Relaxed point defects in Zr3N4 (Pnma)

Each is one defect in a periodic cell, named by the atoms that it adds and removes. Nearby atoms may have rearranged, and its site needn't be the most stable one. Unless it was free, the lattice is the bulk crystal's, which may come from another functional.

One interstitial Na atom (N96NaZr72, charge +1), relaxed in r2SCAN:
169
Lattice="-9.7969 -9.8461 0 9.7969 -9.8461 0 -9.7969 0 10.8171" pbc="T T T"
N -1.388 -15.592 0.192
N -1.356 -12.311 0.179
N -1.387 -9.033 0.194
N 8.394 -9.025 0.204
N -1.403 -5.752 0.204
N -1.402 -2.466 0.209
N -3.906 -13.957 0.324
N -3.905 -10.667 0.325
N 5.912 -10.666 0.312
N -3.888 -7.394 0.308
N 5.908 -7.384 0.309
N -3.885 -4.112 0.312
Zr -6.116 -14.045 0.948
Zr -6.116 -10.576 0.947
Zr 3.861 -13.951 1.02
Zr 3.861 -10.673 1.02
Zr -5.943 -7.366 1.02
Zr 3.854 -7.412 1.02
Zr 0.714 -15.609 1.338
Zr 0.712 -12.316 1.324
Zr 0.713 -9.021 1.338
Zr -9.151 -9.018 1.36
Zr 0.646 -5.766 1.361
Zr 0.65 -2.469 1.38
Zr -2.135 -14.019 1.53
Zr -2.132 -10.617 1.528
Zr -2.273 -17.251 1.612
Zr -2.273 -7.384 1.612
Zr -2.273 -4.112 1.619
Zr -2.273 -0.83 1.619
Na -4.33 -12.311 1.751
N -7.261 -12.314 2.333
N 2.589 -12.313 2.327
N -7.237 -9.022 2.307
N 2.589 -9.03 2.326
N 2.559 -5.759 2.308
N -7.208 -5.75 2.326
N -0.063 -17.221 2.445
N -0.045 -13.953 2.423
N -9.875 -10.664 2.444
N -0.044 -10.674 2.423
N -0.062 -7.407 2.445
N -0.079 -4.117 2.444
N -4.953 -17.231 2.972
N 4.854 -10.668 2.971
N -4.953 -7.392 2.972
N -4.943 -4.11 2.971
N -2.327 -18.868 3.095
N -2.33 -15.583 3.074
N -5.04 -13.94 3.05
N -2.378 -12.311 3.074
N -5.042 -10.682 3.052
N -2.33 -9.041 3.075
N -2.328 -5.758 3.094
N -2.326 -2.466 3.094
Zr -7.13 -13.945 3.821
Zr -7.129 -10.678 3.82
Zr 2.636 -10.675 3.817
Zr -7.16 -7.39 3.827
Zr 2.636 -7.387 3.826
Zr -7.16 -4.102 3.818
Zr -4.24 -15.576 4.049
Zr -4.239 -9.046 4.049
Zr -4.223 -18.872 4.068
Zr -4.223 -5.75 4.068
Zr -4.225 -2.465 4.064
Zr -4.19 -12.311 4.301
Zr -1.06 -13.944 4.381
Zr -10.836 -10.668 4.412
Zr -1.061 -10.68 4.381
Zr -10.854 -7.384 4.405
Zr -1.057 -7.395 4.404
Zr -1.04 -4.11 4.411
N -8.784 -13.96 5.115
N 0.998 -13.948 5.094
N -8.784 -10.667 5.116
N 0.998 -10.678 5.094
N -8.797 -7.379 5.104
N 1 -7.4 5.104
N -6.311 -15.615 5.229
N -6.312 -9.008 5.23
N 3.491 -9.035 5.214
N -6.306 -5.743 5.214
N -6.306 -2.466 5.21
N -6.31 -12.312 5.265
N -3.494 -17.235 5.617
N -3.496 -13.947 5.636
N -13.296 -10.675 5.615
N -3.495 -10.677 5.637
N -3.493 -7.388 5.618
N -3.498 -4.102 5.615
N -10.798 -12.311 5.716
N -1.017 -12.311 5.712
N -10.806 -9.022 5.716
N -1.019 -9.044 5.707
N -1.01 -5.753 5.716
N -10.816 -5.732 5.706
Zr -8.741 -15.6 6.414
Zr -8.724 -12.312 6.409
Zr 1.04 -12.312 6.413
Zr -8.74 -9.024 6.414
Zr 1.036 -9.039 6.409
Zr -8.761 -5.738 6.409
Zr -5.571 -17.239 6.757
Zr -5.573 -13.962 6.803
Zr -5.574 -10.665 6.802
Zr -5.571 -7.388 6.759
Zr -5.586 -4.113 6.758
Zr -5.586 -0.821 6.757
Zr -2.635 -15.612 7.007
Zr -12.434 -12.313 6.982
Zr -12.435 -9.036 7.007
Zr -2.634 -9.013 7.008
Zr -2.639 -5.744 7.007
Zr -2.57 -12.312 7.086
N -7.475 -17.233 7.73
N -7.466 -13.955 7.745
N -7.466 -10.668 7.745
N -7.474 -7.389 7.73
N -7.486 -4.105 7.729
N -7.487 -0.827 7.729
N -4.839 -15.605 7.865
N -4.832 -12.312 7.883
N -14.641 -9.04 7.852
N -4.839 -9.019 7.865
N -4.842 -5.736 7.852
N -4.873 -2.466 7.865
N -9.737 -15.596 8.369
N -9.723 -12.311 8.36
N -9.737 -9.025 8.369
N 0.055 -9.03 8.382
N -9.741 -5.746 8.382
N -9.755 -2.465 8.385
N -2.562 -13.962 8.511
N -12.375 -13.937 8.5
N -12.375 -10.684 8.5
N -2.562 -10.661 8.511
N -12.371 -7.398 8.502
N -2.575 -7.378 8.502
Zr -7.556 -18.852 9.197
Zr -7.526 -15.589 9.223
Zr -7.51 -12.308 9.225
Zr -7.526 -9.027 9.223
Zr -7.556 -5.764 9.199
Zr -7.526 -2.462 9.217
Zr -10.449 -13.942 9.434
Zr -10.449 -10.676 9.434
Zr -10.475 -17.224 9.468
Zr -0.677 -10.663 9.49
Zr -10.474 -7.394 9.468
Zr -10.474 -4.11 9.49
Zr -13.659 -12.314 9.759
Zr -3.848 -12.313 9.836
Zr -13.65 -9.042 9.815
Zr -3.841 -9.026 9.816
Zr -13.637 -5.754 9.816
Zr -3.853 -5.74 9.816
N -5.9 -15.588 10.518
N -5.898 -12.313 10.529
N -15.721 -8.986 10.485
N -5.9 -9.039 10.518
N -5.924 -5.794 10.486
N -8.405 -17.22 10.622
N -8.379 -13.951 10.616
N -15.727 -12.313 10.555
N -18.151 -10.657 10.643
N -8.378 -10.674 10.615
N -8.405 -7.406 10.623
N -8.353 -4.122 10.644

One interstitial Be atom (BeN48Zr36), loosely relaxed in r2SCAN:
85
Lattice="9.7969 0 0 0 9.8461 0 0 0 10.8171" pbc="T T T"
N 8.373 0.802 0.178
N 8.376 4.12 0.178
N 8.492 7.383 0.164
N 5.92 2.467 0.315
N 5.913 5.903 0.36
N 5.915 8.868 0.359
Be 5.423 7.389 0.878
Zr 3.876 2.469 1.012
Zr 3.656 5.659 1.012
Zr 3.654 9.122 1.018
Zr 0.671 0.838 1.336
Zr 0.668 4.07 1.339
Zr 0.662 7.379 1.366
Zr 7.525 2.453 1.609
Zr 7.611 5.715 1.592
Zr 7.614 9.041 1.592
N 2.545 0.82 2.307
N 2.55 4.081 2.303
N 2.514 7.379 2.345
N 9.707 2.457 2.427
N 9.736 5.725 2.443
N 9.729 9.036 2.435
N 4.749 5.744 2.939
N 4.757 9.033 2.937
N 4.801 2.451 2.969
N 7.461 0.813 3.079
N 7.456 4.103 3.071
N 7.458 7.382 3.056
Zr 2.658 2.463 3.825
Zr 2.622 5.759 3.831
Zr 2.632 9.017 3.843
Zr 5.547 7.384 4.014
Zr 5.576 0.808 4.068
Zr 5.566 4.109 4.059
Zr 8.735 2.461 4.411
Zr 8.745 5.737 4.415
Zr 8.751 9.036 4.415
N 0.998 2.458 5.096
N 0.993 5.735 5.126
N 0.993 9.029 5.123
N 3.489 0.811 5.225
N 3.494 4.093 5.211
N 3.459 7.379 5.206
N 6.281 5.756 5.525
N 6.275 9.014 5.532
N 6.267 2.465 5.57
N 8.773 0.826 5.721
N 8.772 4.098 5.718
N 8.808 7.386 5.712
Zr 1.042 0.826 6.416
Zr 1.041 4.092 6.416
Zr 1.066 7.381 6.437
Zr 4.242 2.466 6.75
Zr 4.187 5.725 6.714
Zr 4.187 9.048 6.716
Zr 7.072 7.385 6.845
Zr 7.111 0.822 7.015
Zr 7.118 4.102 7.014
N 2.338 2.469 7.719
N 2.35 5.739 7.739
N 4.969 7.381 7.746
N 2.349 9.034 7.742
N 4.995 0.813 7.848
N 5.003 4.112 7.846
N 0.096 0.822 8.392
N 0.087 4.107 8.387
N 0.163 7.387 8.42
N 7.229 2.46 8.512
N 7.243 5.752 8.486
N 7.245 9.018 8.484
Zr 2.287 0.839 9.197
Zr 2.276 4.099 9.203
Zr 2.322 7.392 9.254
Zr 9.122 2.47 9.452
Zr 9.144 5.764 9.457
Zr 6.064 7.387 9.502
Zr 9.145 9.019 9.455
Zr 5.993 0.77 9.837
Zr 5.988 4.153 9.833
N 3.924 0.826 10.495
N 3.92 4.094 10.49
N 1.399 2.463 10.625
N 1.482 5.731 10.649
N 3.959 7.387 10.61
N 1.484 9.037 10.65

One interstitial Be atom (BeN96Zr72, charge +2), loosely relaxed in r2SCAN:
169
Lattice="-9.7969 -9.8461 0 9.7969 -9.8461 0 -9.7969 0 10.8171" pbc="T T T"
N -1.411 -15.579 0.198
N -1.42 -12.309 0.196
N -1.412 -9.037 0.199
N 8.419 -9.027 0.21
N -1.379 -5.742 0.21
N -1.334 -2.462 0.24
N -3.927 -13.963 0.313
N -3.926 -10.654 0.312
N 5.928 -10.67 0.316
N -3.882 -7.376 0.296
N 5.915 -7.394 0.297
N -3.869 -4.099 0.316
Zr -6.023 -14.015 0.91
Zr -6.022 -10.6 0.911
Zr 3.867 -13.946 1.02
Zr 3.866 -10.67 1.021
Zr -5.939 -7.363 1.004
Zr 3.857 -7.407 1.005
Zr 0.691 -15.587 1.339
Zr 0.694 -12.311 1.346
Zr 0.69 -9.034 1.339
Zr -9.12 -9.009 1.359
Zr 0.675 -5.767 1.359
Zr 0.654 -2.465 1.362
Zr -2.269 -17.227 1.599
Zr -2.248 -13.954 1.561
Zr -2.248 -10.672 1.562
Zr -2.269 -7.397 1.599
Zr -2.252 -4.113 1.611
Zr -2.252 -0.819 1.612
N -7.154 -12.311 2.299
N 2.587 -12.309 2.323
N -7.2 -9.018 2.308
N 2.592 -9.028 2.313
N 2.596 -5.755 2.308
N -7.204 -5.743 2.313
N -0.053 -17.218 2.442
N -0.043 -13.952 2.427
N -0.043 -10.667 2.428
N -0.054 -7.401 2.443
N -9.798 -10.667 2.481
N 0.001 -4.105 2.483
Be -5.631 -12.309 2.764
N -4.934 -17.206 2.957
N -4.998 -13.767 3.007
N -4.999 -10.848 3.007
N 4.859 -10.663 2.971
N -4.933 -7.408 2.957
N -4.939 -4.105 2.972
N -2.314 -18.868 3.086
N -2.346 -15.559 3.068
N -2.266 -12.309 3.097
N -2.346 -9.058 3.068
N -2.314 -5.747 3.086
N -2.305 -2.462 3.093
Zr 2.655 -10.669 3.812
Zr -7.159 -7.35 3.809
Zr 2.637 -7.418 3.809
Zr -7.141 -4.098 3.812
Zr -7.222 -14.03 3.862
Zr -7.217 -10.586 3.866
Zr -4.238 -15.564 4.04
Zr -4.237 -9.047 4.041
Zr -4.214 -18.859 4.056
Zr -4.215 -5.753 4.056
Zr -4.209 -2.46 4.063
Zr -1.004 -13.961 4.372
Zr -3.901 -12.306 4.352
Zr -10.852 -10.668 4.421
Zr -1.005 -10.653 4.373
Zr -10.845 -7.385 4.396
Zr -1.05 -7.383 4.397
Zr -1.057 -4.101 4.421
N -8.812 -13.96 5.147
N 1.026 -13.949 5.096
N -8.812 -10.656 5.147
N 1.025 -10.668 5.097
N -8.785 -7.389 5.097
N 1.011 -7.381 5.097
N -6.306 -15.564 5.182
N -6.305 -9.05 5.183
N 3.5 -9.015 5.198
N -6.297 -5.754 5.199
N -6.293 -2.461 5.202
N -6.352 -12.305 5.278
N -3.503 -17.194 5.581
N -3.463 -13.971 5.625
N -13.287 -10.659 5.604
N -3.46 -10.643 5.625
N -3.501 -7.421 5.579
N -3.49 -4.109 5.603
N -10.807 -12.306 5.727
N -1.01 -12.307 5.686
N -10.816 -9.009 5.718
N -0.998 -9.026 5.705
N -1.019 -5.757 5.718
N -10.795 -5.741 5.704
Zr -8.765 -15.605 6.441
Zr -8.728 -12.307 6.443
Zr 1.047 -12.307 6.405
Zr -8.765 -9.009 6.441
Zr 1.048 -9.025 6.407
Zr -8.749 -5.743 6.407
Zr -5.568 -17.222 6.756
Zr -5.579 -13.926 6.78
Zr -5.58 -10.693 6.782
Zr -5.569 -7.396 6.756
Zr -5.574 -4.102 6.755
Zr -5.574 -0.824 6.755
Zr -2.628 -15.607 6.993
Zr -12.435 -12.308 7.01
Zr -12.442 -9.035 7.003
Zr -2.628 -9.009 6.994
Zr -2.646 -5.735 7.003
Zr -2.464 -12.307 7.17
N -7.475 -17.217 7.719
N -7.475 -7.397 7.719
N -7.484 -4.099 7.722
N -7.484 -0.824 7.722
N -4.833 -15.587 7.846
N -7.464 -13.941 7.752
N -7.463 -10.672 7.753
N -14.639 -9.017 7.832
N -4.831 -9.026 7.845
N -4.84 -5.751 7.831
N -4.848 -2.462 7.85
N -4.78 -12.308 7.852
N -9.821 -2.46 8.336
N -9.738 -15.586 8.385
N -9.74 -12.306 8.382
N -9.739 -9.027 8.385
N 0.064 -9.016 8.382
N -9.733 -5.752 8.382
N -12.379 -13.95 8.498
N -2.551 -13.969 8.521
N -12.379 -10.662 8.498
N -2.551 -10.644 8.521
N -12.371 -7.39 8.492
N -2.574 -7.377 8.492
Zr -7.55 -18.844 9.194
Zr -7.527 -15.574 9.228
Zr -7.527 -9.032 9.228
Zr -7.55 -5.763 9.195
Zr -7.537 -2.457 9.203
Zr -7.547 -12.303 9.25
Zr -10.476 -17.219 9.473
Zr -10.475 -13.944 9.46
Zr -10.476 -10.665 9.461
Zr -0.656 -10.643 9.493
Zr -10.476 -7.39 9.472
Zr -10.451 -4.121 9.492
Zr -13.657 -12.31 9.815
Zr -3.872 -12.308 9.833
Zr -13.64 -9.019 9.797
Zr -3.845 -9.033 9.8
Zr -3.843 -5.754 9.798
Zr -13.639 -5.738 9.799
N -5.894 -15.574 10.512
N -15.721 -12.31 10.493
N -5.901 -12.309 10.521
N -15.706 -8.979 10.467
N -5.895 -9.045 10.513
N -5.91 -5.794 10.468
N -8.394 -17.221 10.62
N -8.394 -13.946 10.621
N -18.156 -10.662 10.627
N -8.395 -10.671 10.622
N -8.395 -7.396 10.62
N -8.361 -4.109 10.626

One interstitial Li atom (LiN96Zr72, charge +1), relaxed in r2SCAN:
169
Lattice="-9.7969 -9.8461 0 9.7969 -9.8461 0 -9.7969 0 10.8171" pbc="T T T"
N -1.395 -15.585 0.191
N -1.334 -12.309 0.179
N -1.395 -9.036 0.192
N 8.386 -9.021 0.202
N -1.41 -5.753 0.202
N -1.415 -2.464 0.2
N 5.909 -10.659 0.304
N -3.888 -7.407 0.305
N 5.908 -7.367 0.305
N -3.888 -4.115 0.303
N -3.91 -13.898 0.376
N -3.91 -10.723 0.377
Zr -6.069 -13.995 0.99
Zr 3.861 -13.954 1.018
Zr 3.861 -10.667 1.018
Zr -6.068 -10.625 0.99
Zr -5.945 -7.382 1.015
Zr 3.852 -7.392 1.015
Zr 0.713 -15.61 1.341
Zr 0.716 -12.314 1.328
Zr 0.713 -9.017 1.34
Zr -9.146 -9.026 1.355
Zr 0.65 -5.755 1.356
Zr 0.637 -2.467 1.369
Zr -2.141 -10.635 1.549
Zr -2.27 -17.244 1.607
Zr -2.144 -13.999 1.55
Zr -2.27 -7.388 1.607
Zr -2.278 -4.11 1.612
Zr -2.278 -0.83 1.613
Li -4.195 -12.312 1.759
N -7.278 -12.312 2.339
N 2.593 -12.311 2.331
N -7.236 -9.033 2.318
N 2.586 -9.023 2.328
N -7.21 -5.754 2.328
N 2.561 -5.743 2.318
N -0.062 -17.223 2.443
N -0.04 -13.951 2.434
N -9.879 -10.662 2.447
N -0.039 -10.673 2.434
N -0.061 -7.401 2.444
N -0.082 -4.116 2.447
N -4.954 -17.222 2.966
N -5.004 -13.884 2.976
N -2.416 -12.31 3.01
N -5.007 -10.735 2.978
N 4.851 -10.663 2.973
N -4.954 -7.398 2.966
N -4.946 -4.111 2.973
N -2.332 -18.866 3.092
N -2.329 -15.582 3.08
N -2.328 -9.039 3.081
N -2.332 -5.756 3.092
N -2.333 -2.465 3.095
Zr -7.162 -13.941 3.824
Zr -7.161 -10.678 3.823
Zr 2.633 -10.668 3.816
Zr -7.164 -7.393 3.822
Zr 2.631 -7.38 3.822
Zr -7.163 -4.106 3.816
Zr -4.248 -15.561 4.032
Zr -4.245 -9.057 4.032
Zr -4.226 -18.861 4.068
Zr -4.226 -5.757 4.067
Zr -4.229 -2.463 4.064
Zr -4.22 -12.31 4.241
Zr -1.055 -13.961 4.392
Zr -10.852 -10.668 4.411
Zr -1.056 -10.659 4.392
Zr -10.856 -7.39 4.404
Zr -1.059 -7.385 4.404
Zr -1.056 -4.107 4.411
N -8.797 -13.956 5.115
N 1 -13.952 5.102
N -8.797 -10.667 5.115
N 1 -10.671 5.102
N -8.796 -7.386 5.106
N 1 -7.391 5.106
N -6.301 -15.593 5.212
N -6.311 -12.31 5.245
N -6.302 -9.027 5.213
N 3.491 -9.026 5.215
N -6.306 -5.749 5.216
N -6.312 -2.464 5.211
N -3.5 -17.228 5.61
N -3.506 -13.949 5.616
N -13.299 -10.67 5.619
N -3.504 -10.67 5.615
N -3.5 -7.392 5.611
N -3.502 -4.103 5.618
N -10.81 -12.309 5.72
N -1.03 -12.309 5.689
N -10.816 -9.024 5.721
N -1.017 -9.033 5.71
N -10.814 -5.739 5.71
N -1.018 -5.748 5.721
Zr -8.754 -15.596 6.421
Zr -8.739 -12.31 6.416
Zr 1.036 -12.31 6.413
Zr -8.754 -9.024 6.42
Zr 1.041 -9.03 6.417
Zr -8.756 -5.744 6.417
Zr -5.573 -17.242 6.76
Zr -5.579 -13.96 6.791
Zr -5.58 -10.663 6.791
Zr -5.573 -7.382 6.76
Zr -5.588 -4.109 6.76
Zr -5.588 -0.823 6.76
Zr -2.645 -15.608 6.999
Zr -12.443 -12.311 6.995
Zr -12.443 -9.033 7.016
Zr -2.645 -9.013 7
Zr -2.646 -5.743 7.016
Zr -2.594 -12.31 7.063
N -7.475 -17.233 7.732
N -7.472 -13.953 7.739
N -7.472 -10.666 7.74
N -7.474 -7.387 7.732
N -7.487 -4.104 7.73
N -7.488 -0.825 7.73
N -4.845 -15.6 7.86
N -4.837 -12.31 7.871
N -14.643 -9.035 7.862
N -4.845 -9.02 7.859
N -4.845 -5.739 7.861
N -4.867 -2.464 7.859
N -9.738 -15.594 8.374
N -9.729 -12.309 8.36
N -9.738 -9.024 8.374
N 0.054 -9.026 8.38
N -9.743 -5.746 8.38
N -9.767 -2.463 8.373
N -2.571 -13.96 8.498
N -12.382 -13.938 8.518
N -12.383 -10.679 8.518
N -2.571 -10.659 8.498
N -12.375 -7.395 8.502
N -2.578 -7.377 8.501
Zr -7.547 -18.861 9.209
Zr -7.524 -15.588 9.222
Zr -7.509 -12.306 9.22
Zr -7.524 -9.024 9.222
Zr -7.547 -5.751 9.209
Zr -7.545 -2.46 9.219
Zr -10.449 -13.937 9.445
Zr -10.449 -10.677 9.445
Zr -10.477 -17.225 9.467
Zr -0.683 -10.658 9.481
Zr -10.477 -7.39 9.467
Zr -10.479 -4.112 9.48
Zr -13.672 -12.311 9.784
Zr -3.85 -12.311 9.827
Zr -13.649 -9.065 9.834
Zr -3.846 -9.014 9.811
Zr -13.642 -5.763 9.811
Zr -3.852 -5.713 9.833
N -5.9 -15.598 10.519
N -15.738 -12.312 10.541
N -5.899 -12.312 10.527
N -15.71 -9.021 10.502
N -5.9 -9.025 10.519
N -5.913 -5.756 10.503
N -8.396 -17.227 10.623
N -8.374 -13.951 10.618
N -18.179 -10.662 10.635
N -8.374 -10.671 10.618
N -8.396 -7.395 10.623
N -8.383 -4.114 10.636

One interstitial O atom (N96OZr72, charge -2), relaxed in r2SCAN:
169
Lattice="-9.7969 -9.8461 0 9.7969 -9.8461 0 -9.7969 0 10.8171" pbc="T T T"
N -3.836 -14.086 0.138
N -3.841 -10.533 0.148
N -1.373 -15.626 0.178
N -1.419 -12.307 0.203
N -1.374 -8.99 0.178
N 8.398 -9.038 0.189
N -1.4 -5.732 0.188
N -1.39 -2.462 0.195
N 5.905 -10.682 0.305
N 5.9 -7.426 0.306
N -3.896 -7.344 0.305
N -3.892 -4.087 0.305
Zr -5.798 -13.917 1.02
Zr 3.84 -13.942 1.008
Zr -5.811 -10.696 1.016
Zr 3.84 -10.672 1.007
Zr -5.955 -7.377 1.013
Zr 3.841 -7.391 1.013
Zr 0.65 -15.582 1.343
Zr -9.11 -9.024 1.343
Zr 0.65 -9.039 1.343
Zr 0.687 -5.752 1.342
Zr 0.717 -2.465 1.335
Zr 0.661 -12.31 1.354
Zr -2.257 -17.208 1.579
Zr -2.347 -13.867 1.606
Zr -2.353 -10.756 1.609
Zr -2.257 -7.416 1.579
Zr -2.246 -4.11 1.577
Zr -2.246 -0.823 1.577
O -3.946 -12.324 1.755
N -7.17 -12.307 2.296
N 2.569 -12.309 2.316
N -7.236 -8.987 2.322
N 2.566 -9.043 2.317
N 2.56 -5.787 2.323
N -7.231 -5.73 2.317
N -0.062 -17.231 2.437
N -0.063 -13.949 2.437
N -9.823 -10.674 2.44
N -0.061 -10.669 2.438
N -0.064 -7.387 2.436
N -0.025 -4.099 2.441
N -4.965 -17.248 2.973
N 4.841 -10.674 2.959
N -4.964 -7.367 2.972
N -4.956 -4.096 2.959
N -2.318 -18.875 3.072
N -2.339 -15.569 3.069
N -5.071 -14.101 3.077
N -5.062 -10.52 3.068
N -2.338 -9.046 3.071
N -2.318 -5.741 3.071
N -2.312 -2.462 3.072
N -2.136 -12.306 3.286
Zr -7.162 -13.973 3.778
Zr 2.64 -10.668 3.813
Zr -7.159 -10.646 3.781
Zr -7.161 -7.368 3.813
Zr 2.637 -7.402 3.814
Zr -7.156 -4.101 3.813
Zr -4.229 -12.308 3.873
Zr -4.215 -18.884 4.048
Zr -4.214 -5.729 4.048
Zr -4.2 -15.63 4.097
Zr -4.203 -8.985 4.094
Zr -4.208 -2.46 4.053
Zr -1.036 -13.923 4.405
Zr -10.829 -10.666 4.385
Zr -1.035 -10.694 4.404
Zr -10.839 -7.377 4.391
Zr -1.043 -7.394 4.391
Zr -1.032 -4.106 4.385
N -8.784 -13.953 5.112
N 1.02 -13.944 5.11
N -8.784 -10.665 5.11
N 1.021 -10.674 5.111
N -8.79 -7.373 5.103
N 1.007 -7.4 5.102
N -6.3 -12.307 5.189
N -6.34 -8.99 5.248
N 3.497 -9.04 5.204
N -6.3 -5.731 5.203
N -6.285 -2.462 5.205
N -6.343 -15.628 5.252
N -3.494 -17.248 5.607
N -3.5 -13.957 5.61
N -13.282 -10.665 5.583
N -3.502 -10.661 5.612
N -3.492 -7.37 5.606
N -3.485 -4.105 5.582
N -10.797 -12.307 5.695
N -10.794 -9.022 5.695
N -1.007 -9.017 5.72
N -10.804 -5.753 5.72
N -0.997 -5.748 5.695
N -0.977 -12.308 5.791
Zr -8.73 -15.596 6.408
Zr -8.747 -12.308 6.411
Zr 1.061 -12.308 6.438
Zr -8.731 -9.02 6.408
Zr 1.047 -9.031 6.424
Zr -8.75 -5.739 6.424
Zr -5.585 -17.219 6.749
Zr -5.587 -13.942 6.725
Zr -5.585 -10.678 6.725
Zr -5.585 -7.401 6.748
Zr -5.565 -4.103 6.746
Zr -5.565 -0.824 6.747
Zr -2.691 -12.309 6.945
Zr -2.631 -15.573 7.006
Zr -12.414 -12.308 7.004
Zr -12.422 -9.024 6.979
Zr -2.63 -9.043 7.004
Zr -2.625 -5.746 6.979
N -7.472 -17.24 7.738
N -7.475 -13.95 7.73
N -7.475 -10.666 7.73
N -7.471 -7.376 7.738
N -7.454 -4.098 7.733
N -7.454 -0.826 7.733
N -4.849 -15.587 7.846
N -4.865 -12.309 7.838
N -14.638 -9.029 7.814
N -4.851 -9.03 7.847
N -4.841 -5.742 7.813
N -4.804 -2.462 7.835
N -9.735 -15.594 8.367
N -12.337 -13.958 8.438
N -9.74 -12.307 8.381
N -12.339 -10.656 8.443
N -9.734 -9.02 8.368
N 0.06 -9.038 8.374
N -9.737 -5.731 8.372
N -9.701 -2.461 8.407
N -2.583 -13.937 8.494
N -2.582 -10.677 8.494
N -12.361 -7.37 8.476
N -2.565 -7.401 8.477
Zr -7.539 -15.586 9.218
Zr -7.552 -12.304 9.217
Zr -17.33 -9.034 9.233
Zr -7.538 -9.022 9.217
Zr -7.533 -5.728 9.234
Zr -7.53 -2.458 9.228
Zr -10.47 -17.232 9.467
Zr -10.484 -13.962 9.466
Zr -0.674 -10.671 9.465
Zr -10.484 -10.65 9.468
Zr -10.471 -7.38 9.467
Zr -10.47 -4.094 9.464
Zr -13.669 -8.936 9.743
Zr -3.874 -5.84 9.74
Zr -13.628 -12.309 9.807
Zr -3.855 -12.309 9.783
Zr -3.855 -9.055 9.802
Zr -13.652 -5.716 9.803
N -5.914 -15.577 10.51
N -15.667 -12.31 10.479
N -5.914 -12.309 10.503
N -15.715 -9.018 10.525
N -5.914 -9.041 10.509
N -5.917 -5.754 10.526
N -8.392 -17.235 10.612
N -8.403 -13.95 10.617
N -18.201 -10.671 10.611
N -8.403 -10.667 10.617
N -8.391 -7.381 10.613
N -8.408 -4.1 10.61
